Relaxed structures: GaSb/In0.875Ga0.125As0.9375Sb0.0625 on GaSb(001)

Each layer is strained to the substrate's lattice, and an alloy is one quasirandom cell.

Bulk In0.875Ga0.125As0.9375Sb0.0625, strained in its (001) plane (15 As, 2 Ga, 14 In and 1 Sb atoms), relaxed in r2SCAN+rVV10:
32
Lattice="8.6394 0 0 0 8.6394 0 0 0 12.0145" pbc="T T T"
In 0.072 8.628 0.685
In 4.25 8.628 0.695
In 4.333 4.34 0.791
In 8.622 4.341 0.783
As 2.159 -0.001 2.259
As 2.167 4.318 2.287
Sb 6.482 8.556 2.33
As 6.465 4.423 2.374
In 2.182 2.144 3.786
In 2.177 6.492 3.786
In 6.46 2.237 3.862
Ga 6.459 6.422 3.856
As 8.553 6.46 5.199
As 0.02 2.17 5.286
As 4.401 6.556 5.285
As 4.305 2.07 5.37
Ga 4.34 8.618 6.735
In 8.621 8.614 6.732
In 4.328 4.334 6.755
In 8.633 4.337 6.756
As 2.259 8.623 8.141
As 2.161 4.327 8.227
As 6.381 8.638 8.174
As 6.48 4.317 8.264
In 6.461 2.137 9.738
In 2.18 2.151 9.704
In 2.18 6.483 9.701
In 6.461 6.499 9.731
As 0.007 2.174 11.233
As 0.015 6.471 11.206
As 4.305 6.46 11.239
As 4.314 2.184 11.264

A superlattice of the two layers (22 As, 27 Ga, 21 In and 26 Sb atoms), relaxed in r2SCAN:
96
Lattice="8.6394 0 0 0 8.6394 0 0 0 36.3554" pbc="T T T"
Ga 0.003 4.329 0.806
Ga 4.319 4.327 0.802
Ga 4.344 8.612 0.751
Ga 8.619 8.614 0.762
Sb 2.162 4.337 2.317
Sb 6.479 4.313 2.318
Sb 2.164 8.609 2.261
Sb 6.478 8.633 2.305
Ga 2.162 2.141 3.79
Ga 6.479 2.152 3.827
Ga 2.162 6.488 3.834
Ga 6.48 6.476 3.827
Sb 0.01 2.153 5.337
Sb 4.312 2.154 5.338
Sb 0 6.482 5.351
Sb 4.322 6.481 5.352
Ga 0.002 0.001 6.871
Ga 4.319 0.001 6.87
Ga 0.004 4.315 6.867
Ga 4.317 4.316 6.867
Sb 6.48 0.001 8.388
Sb 2.161 4.319 8.398
Sb 6.48 4.316 8.392
Sb 2.161 8.638 8.395
Ga 2.161 2.156 9.92
Ga 6.479 2.153 9.914
Ga 2.161 6.481 9.923
Ga 6.479 6.484 9.916
Sb 4.324 2.153 11.441
Sb 8.637 2.153 11.436
Sb 4.322 6.487 11.448
Sb 8.638 6.486 11.444
Ga 8.63 4.315 12.95
Ga 0.002 0.005 12.98
Ga 4.317 0.005 12.987
Ga 4.329 4.315 12.955
Sb 2.155 0.015 14.519
Sb 6.483 0.008 14.507
Sb 2.157 4.308 14.451
Sb 6.482 4.319 14.488
Ga 2.153 2.199 16.039
Ga 6.484 2.172 16.035
Ga 2.153 6.446 15.981
Ga 6.484 6.476 16.019
Sb 4.322 2.203 17.546
Sb 0.016 6.441 17.515
Sb 4.301 6.452 17.494
Sb 8.634 2.213 17.566
In 0.08 8.625 19.21
In 4.241 8.624 19.203
In 4.341 4.355 19.327
In 8.61 4.355 19.377
As 2.163 0 20.787
As 2.179 4.323 20.833
Sb 6.477 8.549 20.841
As 6.449 4.433 20.935
In 2.185 2.143 22.325
In 2.18 6.499 22.326
In 6.455 2.224 22.39
Ga 6.454 6.435 22.404
As 8.554 6.467 23.734
As 0.016 2.173 23.813
As 4.398 6.565 23.826
As 4.306 2.071 23.904
In 4.328 4.337 25.289
In 8.63 4.34 25.289
Ga 4.338 8.625 25.271
In 8.62 8.621 25.265
As 6.378 0.002 26.701
As 2.259 8.628 26.669
As 2.161 4.329 26.76
As 6.478 4.319 26.798
In 2.183 2.149 28.234
In 2.183 6.492 28.23
In 6.457 2.134 28.267
In 6.456 6.506 28.258
As 0.006 2.161 29.748
As 0.014 6.488 29.721
As 4.314 2.179 29.799
As 4.305 6.469 29.773
In 0.066 8.63 31.239
In 4.334 4.341 31.329
In 8.624 4.342 31.276
In 4.254 8.63 31.26
As 2.145 4.315 32.79
As 2.154 8.637 32.818
As 6.493 4.42 32.875
Sb 6.486 8.547 32.904
In 2.155 2.166 34.315
In 2.156 6.464 34.311
In 6.485 2.26 34.388
Ga 6.488 6.38 34.395
As 4.401 6.44 35.777
As 8.563 6.446 35.789
As 0.017 2.174 35.872
As 4.304 2.176 35.861
